Relaxed structures from a DFT study of the Lomer edge dislocation in InP (F-43m)

They can include metastable forms and reference structures, such as a clean host or a free molecule. Learned potentials proposed many of the starting structures, and made any amorphous part.

A clean dipole's atoms and cell (140 In and 140 P atoms), relaxed in r2SCAN:
280
Lattice="21.5504 -20.8666 -2.0548 20.0817 20.8666 2.1371 0 0 8.3535" pbc="T T T"
In 21.429 -20.142 0.044
P 19.386 -18.643 0.044
P 23.56 -18.64 0.046
In 17.656 -14.22 0.047
In 21.814 -14.169 0.047
In 25.958 -14.136 0.048
P 19.736 -12.714 0.049
P 23.893 -12.619 0.045
In 21.767 -8.15 0.044
In 25.941 -7.963 0.035
In 30.167 -8.002 0.042
P 7.348 -6.87 0.044
P 23.77 -6.516 0.034
P 28.035 -6.394 0.036
In 10.01 -2.604 0.036
In 5.872 -2.311 0.02
In 30.609 -2.024 0.045
In 25.08 -1.852 0.013
P 14.78 -1.287 0.046
P 8.069 -0.912 0.005
P 3.839 -0.768 0.017
P 22.711 -0.579 0.049
P 15.615 -12.733 0.054
P 28.065 -12.612 0.057
In 13.454 -8.505 0.067
In 9.341 -8.412 0.053
In 17.619 -8.392 0.056
P 11.417 -7.048 0.059
P 15.496 -7.039 0.065
P 19.592 -6.804 0.056
P 32.366 -6.606 0.054
In 12.799 -2.848 0.079
In 16.912 -2.651 0.062
In 20.844 -2.257 0.054
In 39.145 -2.252 0.087
In 34.959 -2.23 0.076
P 18.626 -0.809 0.066
P 32.909 -0.73 0.077
P 37.104 -0.748 0.086
P 12.284 1.392 0.944
In 27.435 3.807 1.024
P 10.436 2.081 1.948
In 19.596 -17.17 2.132
In 23.756 -17.156 2.134
P 17.547 -15.687 2.135
P 21.7 -15.657 2.134
P 25.891 -15.655 2.131
In 15.617 -11.299 2.142
In 19.784 -11.236 2.135
In 23.929 -11.101 2.13
In 28.06 -11.052 2.126
P 17.679 -9.835 2.141
P 21.818 -9.657 2.129
P 30.183 -9.558 2.132
P 25.979 -9.503 2.127
In 7.415 -5.426 2.13
In 32.433 -5.09 2.144
In 23.617 -4.991 2.125
In 27.999 -4.826 2.126
P 9.443 -4.001 2.134
P 5.526 -3.757 2.114
P 21.316 -3.694 2.146
P 30.337 -3.537 2.132
P 25.636 -3.337 2.107
In 14.224 0.09 2.078
In 8.246 0.562 2.082
In 4.057 0.715 2.102
In 22.064 0.805 2.139
In 25.862 1.668 2.093
P 29.358 1.74 2.117
P 6.234 2.172 2.097
P 19.892 2.301 2.142
In 12.869 6.533 2.101
In 8.59 6.686 2.134
In 17.107 6.655 2.135
In 25.35 6.836 2.123
In 21.176 6.886 2.15
P 10.752 8.125 2.112
P 14.943 8.095 2.127
P 19.074 8.294 2.146
In 12.892 12.698 2.114
In 17.096 12.678 2.134
P 15.032 14.177 2.129
P 19.215 14.165 2.142
P 19.726 20.118 2.147
P 13.496 -9.94 2.153
In 11.344 -5.64 2.151
In 15.36 -5.629 2.163
In 19.42 -5.364 2.16
P 13.346 -4.17 2.186
P 17.264 -3.99 2.189
P 34.669 -3.698 2.162
In 18.039 0.619 2.154
In 33.233 0.702 2.167
In 37.35 0.721 2.175
P 15.802 2.07 2.157
P 35.315 2.233 2.179
P 31.385 2.472 2.191
P 23.621 2.743 2.17
In 29.376 6.719 2.207
In 33.605 6.73 2.188
P 31.484 8.094 2.224
P 23.274 8.287 2.159
P 27.398 8.27 2.182
In 25.349 12.601 2.171
In 21.279 12.688 2.15
P 23.365 14.168 2.158
In 21.773 18.62 2.151
In 21.421 -20.143 4.22
P 19.38 -18.643 4.22
P 23.547 -18.638 4.223
In 17.656 -14.218 4.224
In 21.814 -14.167 4.222
In 25.959 -14.138 4.216
P 15.615 -12.729 4.232
P 19.736 -12.711 4.224
P 23.893 -12.617 4.219
P 28.062 -12.608 4.196
In 13.455 -8.516 4.242
In 9.336 -8.419 4.229
In 17.624 -8.406 4.235
In 21.784 -8.166 4.221
In 25.945 -7.965 4.221
In 30.17 -8.003 4.223
P 11.415 -7.064 4.231
P 15.501 -7.059 4.245
P 7.351 -6.868 4.221
P 19.609 -6.833 4.23
P 32.367 -6.606 4.233
P 23.776 -6.52 4.214
P 28.039 -6.395 4.216
In 12.715 -2.796 4.246
In 9.948 -2.606 4.227
In 16.758 -2.541 4.248
In 5.873 -2.297 4.2
In 20.808 -2.255 4.235
In 30.609 -2.025 4.221
In 25.067 -1.849 4.191
P 8.062 -0.868 4.209
P 3.834 -0.764 4.19
P 18.575 -0.803 4.249
P 22.685 -0.581 4.23
P 26.441 0.327 4.177
In 29.008 0.251 4.201
In 10.814 3.505 4.164
In 15.309 3.52 4.232
In 6.405 3.672 4.183
In 19.457 3.732 4.234
P 13.003 4.934 4.189
P 8.635 5.063 4.178
P 17.27 5.168 4.234
P 25.571 5.403 4.217
P 21.286 5.471 4.24
In 14.933 9.629 4.211
In 10.724 9.699 4.188
In 23.253 9.728 4.247
In 19.094 9.755 4.236
P 12.852 11.178 4.203
P 16.997 11.194 4.223
P 21.196 11.215 4.238
In 19.38 15.644 4.232
In 23.511 15.64 4.246
In 15.181 15.66 4.22
P 17.332 17.141 4.228
P 21.489 17.151 4.238
In 39.144 -2.252 4.262
In 34.958 -2.231 4.252
P 14.574 -1.113 4.274
P 32.908 -0.73 4.253
P 37.102 -0.749 4.262
In 35.539 3.693 4.269
In 31.503 3.934 4.29
In 23.416 4.137 4.263
P 29.345 5.225 4.31
P 33.591 5.3 4.276
In 31.477 9.54 4.308
In 27.361 9.68 4.27
P 29.453 11.037 4.277
P 25.32 11.164 4.26
In 27.447 3.799 5.212
In 8.587 6.696 6.216
In 19.586 -17.171 6.309
In 23.733 -17.154 6.311
P 17.54 -15.687 6.311
P 21.684 -15.653 6.31
P 25.85 -15.641 6.311
In 15.618 -11.297 6.322
In 19.789 -11.238 6.315
In 23.935 -11.104 6.31
In 28.084 -11.086 6.305
P 13.496 -9.939 6.336
P 17.683 -9.837 6.325
P 21.823 -9.659 6.314
P 30.19 -9.568 6.31
P 25.998 -9.522 6.305
In 11.351 -5.649 6.315
In 15.356 -5.623 6.325
In 7.415 -5.425 6.311
In 19.424 -5.37 6.305
In 32.434 -5.088 6.321
In 23.616 -4.989 6.298
In 27.999 -4.823 6.301
P 13.34 -4.162 6.314
P 9.452 -4.009 6.313
P 17.271 -3.997 6.294
P 5.525 -3.759 6.285
P 21.317 -3.696 6.316
P 34.67 -3.696 6.339
P 30.337 -3.536 6.31
P 25.636 -3.337 6.28
In 8.211 0.619 6.302
In 17.987 0.617 6.344
In 4.035 0.711 6.281
In 33.231 0.7 6.343
In 22.042 0.806 6.32
In 25.85 1.668 6.275
P 29.358 1.739 6.291
P 15.719 2.093 6.348
P 6.189 2.188 6.278
P 19.853 2.293 6.328
P 23.605 2.741 6.347
In 12.867 6.538 6.277
In 17.104 6.652 6.33
In 25.353 6.838 6.298
In 21.177 6.887 6.329
P 10.751 8.13 6.263
P 14.943 8.096 6.293
P 19.073 8.293 6.326
P 23.276 8.288 6.336
In 25.351 12.603 6.347
In 12.892 12.698 6.295
In 17.096 12.678 6.314
In 21.278 12.687 6.326
P 15.031 14.177 6.308
P 19.215 14.164 6.32
P 23.364 14.165 6.333
In 21.771 18.62 6.325
P 19.724 20.117 6.323
In 14.094 0.17 6.433
In 37.347 0.72 6.351
P 10.427 2.059 6.385
P 35.312 2.232 6.356
P 31.384 2.472 6.366
In 29.379 6.723 6.383
In 33.607 6.732 6.366
P 31.487 8.098 6.401
P 27.4 8.273 6.36
P 11.651 0.455 7.369
In 10.538 3.789 8.342
P 8.444 5.249 8.345
P 26.448 0.324 8.351
In 29.013 0.254 8.379
In 15.175 3.511 8.443
In 6.347 3.682 8.366
In 19.415 3.739 8.414
In 35.534 3.693 8.446
In 23.397 4.136 8.44
P 12.891 4.989 8.36
P 17.2 5.143 8.412
P 25.553 5.405 8.392
P 21.261 5.466 8.415
In 14.93 9.62 8.388
In 10.725 9.676 8.367
In 23.255 9.729 8.424
In 27.363 9.681 8.449
In 19.098 9.758 8.412
P 12.849 11.169 8.381
P 16.994 11.189 8.4
P 21.199 11.217 8.415
P 25.321 11.164 8.436
In 19.382 15.646 8.409
In 23.51 15.638 8.42
In 15.183 15.663 8.397
P 17.333 17.143 8.405
P 21.491 17.153 8.415
In 31.498 3.932 8.466
P 29.341 5.226 8.483
P 33.586 5.299 8.452
In 31.478 9.54 8.488
P 29.454 11.038 8.458

A clean dipole's atoms and cell (140 In and 140 P atoms), relaxed in r2SCAN:
280
Lattice="21.6206 -20.8086 -1.9762 20.0579 20.8086 2.1759 0 0 8.3535" pbc="T T T"
In 9.664 -2.446 -0.087
In 5.719 -2.258 0.001
P 3.713 -0.727 0.001
In 21.457 -20.079 0.113
P 19.414 -18.581 0.111
P 23.574 -18.573 0.117
In 17.691 -14.16 0.113
In 21.858 -14.122 0.115
In 26.015 -14.108 0.106
P 15.646 -12.669 0.118
P 19.776 -12.667 0.122
P 23.946 -12.593 0.114
P 28.142 -12.623 0.101
In 13.5 -8.463 0.127
In 9.36 -8.358 0.089
In 17.673 -8.357 0.137
In 21.839 -8.141 0.123
In 26.011 -7.973 0.109
In 30.228 -8.022 0.123
P 11.452 -7.015 0.103
P 7.39 -6.788 0.053
P 19.665 -6.798 0.145
P 32.417 -6.612 0.142
P 23.844 -6.513 0.107
P 28.099 -6.397 0.114
In 20.978 -2.262 0.114
In 30.651 -2.032 0.127
In 25.143 -1.845 0.088
P 18.816 -0.763 0.115
P 22.799 -0.552 0.119
P 15.545 -7.005 0.156
In 17.183 -2.653 0.208
In 39.151 -2.252 0.191
In 34.984 -2.234 0.17
P 32.935 -0.726 0.165
P 37.114 -0.744 0.185
In 13.285 -2.799 0.269
P 15.181 -1.153 0.368
In 27.466 3.804 1.111
P 11.641 -0.019 1.854
P 10.452 1.887 1.938
In 7.49 -5.288 2.105
P 9.556 -3.853 2.05
P 5.527 -3.712 2.106
In 8.16 0.626 2.07
In 4.001 0.731 2.095
P 6.144 2.201 2.083
In 12.84 6.418 2.12
In 8.592 6.588 2.058
P 10.746 8.047 2.103
In 12.87 12.626 2.132
In 19.627 -17.109 2.199
In 23.784 -17.093 2.203
P 17.577 -15.626 2.2
P 21.726 -15.6 2.205
P 25.909 -15.6 2.197
In 15.652 -11.241 2.21
In 19.832 -11.195 2.211
In 23.994 -11.086 2.201
In 28.144 -11.091 2.193
P 13.529 -9.876 2.224
P 17.722 -9.792 2.223
P 21.882 -9.642 2.206
P 30.254 -9.578 2.211
P 26.063 -9.517 2.196
In 11.385 -5.576 2.156
In 32.481 -5.098 2.231
In 23.691 -4.991 2.199
In 28.053 -4.833 2.204
P 21.396 -3.692 2.219
P 30.384 -3.537 2.214
P 25.698 -3.326 2.184
In 18.011 0.603 2.197
In 22.065 0.806 2.206
In 25.867 1.661 2.176
P 29.379 1.727 2.185
P 15.759 2.113 2.229
P 19.879 2.29 2.212
P 23.63 2.744 2.236
In 17.092 6.608 2.206
In 25.371 6.835 2.187
In 21.189 6.881 2.206
P 14.912 8.015 2.154
P 19.065 8.254 2.199
P 23.294 8.286 2.208
In 17.069 12.619 2.169
In 25.361 12.617 2.221
In 21.269 12.659 2.193
P 15.003 14.117 2.153
P 19.188 14.112 2.178
P 23.352 14.146 2.197
In 21.673 18.57 2.18
P 19.639 20.071 2.175
In 15.442 -5.597 2.252
In 19.52 -5.379 2.26
P 17.376 -4.007 2.33
P 34.707 -3.698 2.257
In 14.189 0.153 2.33
In 33.254 0.704 2.255
In 37.364 0.723 2.276
P 35.327 2.237 2.276
P 31.397 2.476 2.272
In 29.389 6.727 2.287
In 33.615 6.736 2.28
P 31.495 8.106 2.312
P 27.413 8.281 2.25
P 13.404 -4.152 2.354
P 8.584 5.04 4.122
P 7.404 -6.751 4.201
In 10.026 -2.432 4.152
In 5.869 -2.25 4.192
P 3.808 -0.752 4.182
P 8.043 -0.827 4.182
In 10.656 3.372 4.183
In 6.356 3.683 4.169
P 12.898 4.842 4.201
In 14.909 9.549 4.24
In 10.718 9.597 4.195
P 12.833 11.105 4.22
In 15.151 15.599 4.243
In 21.467 -20.078 4.287
P 19.42 -18.581 4.285
P 23.59 -18.577 4.287
In 17.695 -14.163 4.29
In 21.859 -14.119 4.294
In 26.014 -14.104 4.287
P 15.65 -12.674 4.295
P 19.777 -12.665 4.299
P 23.946 -12.587 4.292
P 28.152 -12.633 4.275
In 13.477 -8.432 4.302
In 17.67 -8.367 4.319
In 9.378 -8.321 4.269
In 21.86 -8.163 4.301
In 26.017 -7.976 4.286
In 30.23 -8.022 4.3
P 15.547 -7.008 4.345
P 11.451 -6.944 4.287
P 19.685 -6.837 4.326
P 32.418 -6.612 4.319
P 23.852 -6.521 4.283
P 28.103 -6.4 4.291
In 20.854 -2.246 4.296
In 34.99 -2.233 4.347
In 30.652 -2.029 4.302
In 25.102 -1.847 4.267
P 18.614 -0.784 4.31
P 32.939 -0.726 4.342
P 22.721 -0.566 4.301
In 29.033 0.244 4.275
P 26.469 0.335 4.259
In 15.215 3.507 4.325
In 19.446 3.728 4.299
In 23.42 4.138 4.328
P 17.235 5.117 4.309
P 25.585 5.394 4.279
P 21.287 5.463 4.297
In 19.089 9.723 4.28
In 23.271 9.725 4.3
In 27.376 9.689 4.341
P 16.971 11.131 4.257
P 21.194 11.183 4.279
P 25.336 11.174 4.309
In 19.349 15.591 4.268
In 23.495 15.614 4.287
P 17.295 17.084 4.256
P 21.454 17.102 4.273
In 12.771 -2.709 4.383
In 16.84 -2.553 4.384
In 39.171 -2.25 4.368
P 37.126 -0.746 4.363
In 35.549 3.697 4.366
In 31.513 3.94 4.371
P 29.354 5.228 4.388
P 33.6 5.304 4.366
In 31.485 9.548 4.398
P 29.466 11.054 4.365
P 14.695 -1.114 4.489
In 27.458 3.803 5.302
P 9.494 -3.925 6.231
In 8.316 0.725 6.232
P 10.656 1.817 6.178
P 6.189 2.185 6.245
In 8.601 6.563 6.232
In 7.442 -5.341 6.32
P 5.511 -3.727 6.27
In 4.029 0.736 6.262
In 12.853 6.415 6.295
P 10.749 8.038 6.278
P 14.917 8.02 6.328
In 12.872 12.626 6.309
In 17.069 12.615 6.346
P 15.004 14.115 6.33
In 19.631 -17.112 6.375
In 23.79 -17.1 6.377
P 17.58 -15.628 6.378
P 21.731 -15.604 6.38
P 25.918 -15.609 6.372
In 15.65 -11.241 6.382
In 19.834 -11.197 6.389
In 23.995 -11.085 6.383
In 28.146 -11.093 6.366
P 13.528 -9.875 6.385
P 17.724 -9.797 6.405
P 21.883 -9.642 6.394
P 30.255 -9.578 6.386
P 26.064 -9.518 6.374
In 11.388 -5.56 6.409
In 15.414 -5.576 6.429
In 19.511 -5.372 6.395
In 32.479 -5.098 6.407
In 23.691 -4.993 6.366
In 28.054 -4.833 6.377
P 17.364 -4 6.423
P 21.397 -3.695 6.37
P 34.705 -3.697 6.433
P 30.383 -3.536 6.39
P 25.698 -3.328 6.355
In 17.933 0.604 6.411
In 33.258 0.704 6.432
In 22.032 0.805 6.393
In 25.853 1.668 6.354
P 29.383 1.736 6.361
P 15.573 2.002 6.425
P 19.825 2.276 6.387
P 31.405 2.475 6.444
P 23.606 2.739 6.411
In 17.107 6.632 6.376
In 25.372 6.83 6.361
In 21.191 6.882 6.384
P 19.078 8.269 6.374
P 23.296 8.282 6.39
P 27.413 8.275 6.428
In 25.38 12.635 6.383
In 21.265 12.65 6.368
P 19.187 14.107 6.353
P 23.349 14.136 6.37
In 21.727 18.575 6.359
P 19.674 20.064 6.352
P 13.396 -4.097 6.458
In 37.368 0.723 6.452
P 35.332 2.237 6.452
In 29.392 6.727 6.462
In 33.617 6.733 6.457
P 31.498 8.103 6.489
In 14.031 -0.04 6.727
P 11.706 -0.789 8.142
In 10.661 3.408 8.17
P 7.803 -0.761 8.303
In 6.367 3.669 8.332
P 8.581 5.051 8.329
In 29.049 0.25 8.442
P 26.493 0.344 8.429
P 12.906 4.851 8.387
In 14.91 9.546 8.42
In 10.718 9.596 8.368
P 12.834 11.104 8.396
P 16.971 11.131 8.436
In 15.148 15.599 8.418
In 19.342 15.589 8.44
P 17.291 17.084 8.431
P 21.444 17.101 8.444
In 15.235 3.529 8.467
In 19.453 3.726 8.475
In 35.552 3.696 8.543
In 31.516 3.935 8.546
In 23.423 4.135 8.504
P 17.25 5.13 8.463
P 33.602 5.302 8.544
P 25.587 5.394 8.459
P 21.291 5.462 8.473
In 19.089 9.722 8.465
In 23.277 9.735 8.473
In 27.372 9.69 8.512
P 29.463 11.052 8.523
P 21.194 11.185 8.462
P 25.342 11.189 8.476
In 23.48 15.608 8.452
P 29.362 5.232 8.564
In 31.484 9.548 8.572
